Relaxed structures: R-3 CaSnO3(10-14) on I4/mmm K2HgO2(001)

2 cells of CaSnO3(10-14) on 6 of K2HgO2(001), with [1-210] along [1-10]; the film is strained by +0.5% and −0.9% in the plane and +0.3% along its normal. The learned potential PET-MAD placed the film on the substrate, for up to three pairs of terminations. DFT then relaxed up to 6 Å on each side of the interface, with the rest of the substrate held and the rest of the film rigid, and the same atoms of each slab alone.

The interface (28 Ca, 18 Hg, 36 K, 120 O and 28 Sn atoms), relaxed in r2SCAN+rVV10:
230
Lattice="3.856 3.856 0 -11.5679 11.5679 0 0 0 56" pbc="T T F"
K -1.921 1.931 7.511
K -5.777 5.787 7.511
K -1.921 5.787 7.511
K -9.633 9.643 7.511
K -5.777 9.643 7.511
K -9.633 13.499 7.511
O -3.848 3.859 7.932
O 0.008 3.859 7.932
O -7.704 7.715 7.932
O -3.848 7.715 7.932
O -11.56 11.571 7.932
O -7.704 11.571 7.932
Hg 0.004 0.003 9.907
Hg -3.852 3.859 9.907
Hg 0.004 3.859 9.907
Hg -7.708 7.715 9.907
Hg -3.852 7.715 9.907
Hg -7.708 11.571 9.907
O -0.005 3.855 11.878
O 3.851 3.855 11.878
O -3.861 7.711 11.878
O -0.005 7.711 11.878
O -7.717 11.567 11.878
O -3.861 11.567 11.878
K -1.928 1.928 12.263
K 1.928 1.928 12.263
K -5.784 5.784 12.263
K -1.928 5.784 12.263
K -9.64 9.64 12.263
K -5.784 9.64 12.263
K 0 0 14.502
K -3.856 3.856 14.502
K 0 3.856 14.502
K -7.712 7.712 14.502
K -3.856 7.712 14.502
K -7.712 11.568 14.502
O -1.928 1.928 14.893
O 1.928 1.928 14.893
O -5.784 5.784 14.893
O -1.928 5.784 14.893
O -9.64 9.64 14.893
O -5.784 9.64 14.893
Hg -1.928 1.928 16.88
Hg 1.928 1.928 16.88
Hg -5.784 5.784 16.88
Hg -1.928 5.784 16.88
Hg -9.64 9.64 16.88
Hg -5.784 9.64 16.88
O -1.928 1.928 18.866
O 1.928 1.928 18.866
O -5.784 5.784 18.866
O -1.928 5.784 18.866
O -9.64 9.64 18.866
O -5.784 9.64 18.866
K 0 0 19.257
K -3.856 3.856 19.257
K 0 3.856 19.257
K -7.712 7.712 19.257
K -3.856 7.712 19.257
K -7.712 11.568 19.257
K -1.928 1.928 21.496
K 1.928 1.928 21.496
K -5.784 5.784 21.496
K -1.928 5.784 21.496
K -9.64 9.64 21.496
K -5.784 9.64 21.496
O -3.818 3.818 21.741
O 3.822 3.883 21.822
O -3.829 7.687 21.766
O -7.732 11.592 21.787
O -3.848 11.557 21.946
O -0.003 3.842 22.773
Hg -0.049 7.622 23.703
Hg -3.891 7.761 23.729
Hg -7.61 11.624 23.747
Hg 3.712 3.963 23.8
Hg -7.62 7.654 23.919
Hg -0.025 3.841 24.744
O -0.125 7.576 25.654
O -3.941 7.82 25.675
O -7.497 11.633 25.699
O 3.604 4.049 25.755
O -7.583 7.659 25.894
K -9.465 9.744 26.049
K -5.737 9.67 26.093
K -5.684 5.686 26.17
K -2.243 5.905 26.197
K 1.722 5.923 26.288
K -9.489 13.295 26.406
O -0.106 3.903 26.811
O -3.862 5.521 28.166
O -9.585 11.225 28.265
O -2.669 2.719 28.789
O -2.489 8.299 28.821
O -4.688 12.323 28.855
O -8.292 13.997 28.896
Ca -0.778 4.016 29.021
Sn -0.464 7.662 29.145
Ca 2.488 4.58 29.212
Ca -3.349 10.408 29.187
Sn -6.318 13.412 29.266
Ca -6.799 9.75 29.609
Sn -3.509 6.771 29.686
Sn -9.314 12.493 29.801
O 0.418 1.897 29.884
O -1.506 6.056 29.883
O -5.392 7.743 29.866
O -7.311 11.85 30.116
O -4.004 4.972 30.772
O -9.765 10.7 30.873
O 1.122 4.393 30.998
O -4.685 10.185 31.017
O -1.382 3.219 31.729
O -3.326 7.487 31.66
O -9.153 13.259 31.738
O -7.154 9.031 31.764
Sn 0.59 2.611 31.931
Sn -5.139 8.364 31.952
Ca -2.111 5.302 32.13
Ca -7.926 11.141 32.283
Ca -1.501 8.555 32.53
Ca -7.34 14.363 32.561
Sn 1.503 5.547 32.674
Sn -4.278 11.333 32.685
O -0.346 1.052 32.9
O -6.127 6.83 32.878
O -0.323 6.445 32.975
O -6.089 12.236 32.995
O 1.051 3.718 33.631
O -4.733 9.502 33.631
O -3.485 5.127 34.018
O -9.269 10.91 34.018
O -2.113 2.384 34.68
O -2.091 7.814 34.74
O -7.896 8.168 34.68
O -7.875 13.598 34.74
Sn -0.084 7.146 34.963
Sn -5.868 12.93 34.963
Ca 2.917 4.138 35.16
Ca -2.867 9.922 35.16
Ca -0.282 3.496 35.476
Ca -6.066 9.28 35.476
Sn -3.066 6.271 35.673
Sn -8.85 12.055 35.673
O -1.059 5.602 35.896
O -6.843 11.386 35.896
O 0.891 1.394 35.956
O -4.893 7.178 35.956
O -3.522 4.435 36.618
O -9.306 10.219 36.618
O 1.582 3.915 37.005
O -4.202 9.699 37.005
O -0.88 2.747 37.727
O -2.829 6.957 37.666
O -6.663 8.531 37.727
O -8.613 12.741 37.666
Sn 1.127 2.079 37.95
Sn -4.657 7.863 37.95
Ca -1.656 4.855 38.147
Ca -7.44 10.639 38.147
Ca -0.999 8.069 38.462
Ca -6.783 13.853 38.462
Sn 2.001 5.06 38.659
Sn -3.783 10.844 38.659
O 0.152 0.535 38.883
O 0.174 5.967 38.942
O -5.632 6.319 38.883
O -5.61 11.751 38.942
O 1.545 3.224 39.604
O -4.239 9.008 39.604
O -2.991 4.632 39.992
O -8.775 10.416 39.992
O -1.618 1.89 40.653
O -1.596 7.32 40.713
O -7.402 7.674 40.653
O -7.38 13.104 40.713
Sn 0.41 6.652 40.936
Sn -5.374 12.436 40.936
Ca 3.411 3.644 41.133
Ca -2.373 9.428 41.133
Ca 0.212 3.002 41.449
Ca -5.571 8.786 41.449
Sn -2.572 5.777 41.646
Sn -8.356 11.561 41.646
O -0.565 5.108 41.87
O -4.399 6.684 41.929
O -6.349 10.892 41.87
O -10.183 12.467 41.929
O -3.028 3.941 42.591
O -8.812 9.725 42.591
O 2.076 3.421 42.978
O -3.708 9.205 42.978
O -2.341 6.466 43.623
O -8.125 12.25 43.623
O -0.374 2.244 43.726
O -6.158 8.028 43.726
Sn -4.155 7.371 43.931
Sn -9.939 13.155 43.931
Ca -1.148 4.361 44.109
Ca -6.931 10.145 44.109
Ca -0.507 7.559 44.388
Ca -6.291 13.343 44.388
Sn 2.49 4.562 44.655
Sn -3.294 10.346 44.655
O 0.683 5.457 44.914
O -5.141 5.825 44.867
O -5.101 11.241 44.914
O -10.925 11.609 44.867
O 2.037 2.745 45.591
O -3.747 8.529 45.591
O -2.561 4.138 45.826
O -8.345 9.922 45.826
O -1.159 6.834 46.585
O -6.943 12.618 46.585
O -1.142 1.349 46.726
O -6.926 7.133 46.726
Sn 0.848 6.193 46.917
Sn -4.936 11.977 46.917
Ca -1.668 8.956 47.062
Ca -7.452 14.74 47.062
Ca 0.655 2.551 47.371
Ca -5.129 8.335 47.371
Sn -2.174 5.279 47.482
Sn -7.958 11.063 47.482
O -0.168 4.643 47.733
O -5.952 10.426 47.733
O -3.812 6.428 47.822
O -9.596 12.212 47.822
O -2.759 3.604 48.447
O -8.543 9.387 48.447

The strained slab of R-3 CaSnO3(10-14) alone (28 Ca, 84 O and 28 Sn atoms), relaxed in r2SCAN+rVV10:
140
Lattice="3.856 3.856 0 -11.5679 11.5679 0 0 0 33.6" pbc="T T F"
O -3.772 5.462 6.665
O -9.557 11.246 6.666
O 1.159 6.506 7.297
O -4.625 12.29 7.297
O -2.482 8.272 7.378
O -8.266 14.057 7.378
Sn -0.481 7.645 7.635
Sn -6.265 13.429 7.635
Ca 2.475 4.582 7.725
Ca -3.309 10.366 7.725
Ca -0.982 3.964 8.048
Ca -6.766 9.748 8.048
Sn -3.497 6.725 8.194
Sn -9.281 12.509 8.194
O 0.417 1.924 8.379
O -5.367 7.708 8.38
O -1.488 6.087 8.52
O -7.272 11.871 8.52
O -3.947 4.921 9.284
O -9.731 10.705 9.284
O 1.1 4.391 9.515
O -4.684 10.175 9.515
O -1.368 3.239 10.238
O -3.338 7.463 10.19
O -7.152 9.023 10.238
O -9.122 13.247 10.19
Sn 0.642 2.576 10.448
Sn -5.142 8.36 10.448
Ca -2.143 5.359 10.723
Ca -7.927 11.143 10.723
Ca -1.508 8.559 11.004
Ca -7.292 14.343 11.004
Sn 1.505 5.548 11.176
Sn -4.279 11.332 11.176
O -0.348 1.039 11.374
O -6.132 6.823 11.374
O -0.308 6.451 11.482
O -6.093 12.235 11.482
O 1.053 3.716 12.125
O -4.731 9.5 12.125
O -3.483 5.125 12.513
O -9.267 10.909 12.513
O -2.111 2.382 13.174
O -2.089 7.812 13.235
O -7.895 8.166 13.174
O -7.873 13.596 13.235
Sn -0.082 7.144 13.457
Sn -5.866 12.928 13.457
Ca 2.918 4.136 13.655
Ca -2.866 9.92 13.655
Ca -0.28 3.494 13.97
Ca -6.064 9.278 13.97
Sn -3.064 6.269 14.167
Sn -8.848 12.053 14.167
O 0.893 1.392 14.45
O -1.057 5.6 14.391
O -4.891 7.176 14.45
O -6.841 11.384 14.391
O -3.52 4.433 15.112
O -9.304 10.217 15.112
O 1.584 3.913 15.499
O -4.2 9.697 15.499
O -0.878 2.745 16.221
O -2.828 6.955 16.161
O -6.662 8.529 16.221
O -8.612 12.739 16.161
Sn 1.129 2.077 16.444
Sn -4.655 7.861 16.444
Ca -1.654 4.853 16.641
Ca -7.438 10.637 16.641
Ca -0.997 8.067 16.957
Ca -6.781 13.851 16.957
Sn 2.003 5.058 17.154
Sn -3.781 10.842 17.154
O 0.154 0.533 17.378
O 0.176 5.965 17.437
O -5.63 6.317 17.378
O -5.608 11.749 17.437
O 1.547 3.222 18.099
O -4.237 9.006 18.099
O -2.989 4.63 18.486
O -8.773 10.414 18.486
O -1.617 1.888 19.147
O -7.4 7.672 19.147
O -1.595 7.318 19.208
O -7.379 13.102 19.208
Sn 0.412 6.65 19.431
Sn -5.372 12.434 19.431
Ca 3.413 3.642 19.628
Ca -2.371 9.426 19.628
Ca 0.214 3 19.943
Ca -5.57 8.784 19.943
Sn -2.57 5.775 20.14
Sn -8.354 11.559 20.14
O -0.563 5.106 20.364
O -4.397 6.682 20.423
O -6.347 10.89 20.364
O -10.181 12.466 20.423
O -3.026 3.939 21.085
O -8.81 9.723 21.085
O 2.078 3.419 21.473
O -3.706 9.203 21.473
O -2.34 6.464 22.118
O -8.124 12.248 22.118
O -0.373 2.242 22.22
O -6.157 8.026 22.22
Sn -4.154 7.369 22.425
Sn -9.938 13.153 22.425
Ca -1.146 4.359 22.603
Ca -6.93 10.143 22.603
Ca -0.505 7.557 22.883
Ca -6.289 13.341 22.883
Sn 2.492 4.56 23.15
Sn -3.292 10.344 23.15
O 0.684 5.456 23.409
O -5.139 5.823 23.362
O -5.1 11.239 23.409
O -10.923 11.607 23.362
O 2.039 2.743 24.085
O -3.745 8.527 24.085
O -2.56 4.136 24.321
O -8.344 9.92 24.321
O -1.157 6.832 25.08
O -6.941 12.616 25.08
O -1.14 1.347 25.22
O -6.924 7.131 25.22
Sn 0.849 6.191 25.411
Sn -4.935 11.975 25.411
Ca -1.667 8.954 25.556
Ca -7.451 14.738 25.556
Ca 0.657 2.549 25.865
Ca -5.127 8.333 25.865
Sn -2.172 5.277 25.977
Sn -7.956 11.061 25.977
O -0.166 4.641 26.228
O -5.95 10.425 26.228
O -3.81 6.427 26.316
O -9.594 12.211 26.316
O -2.757 3.602 26.942
O -8.541 9.386 26.942
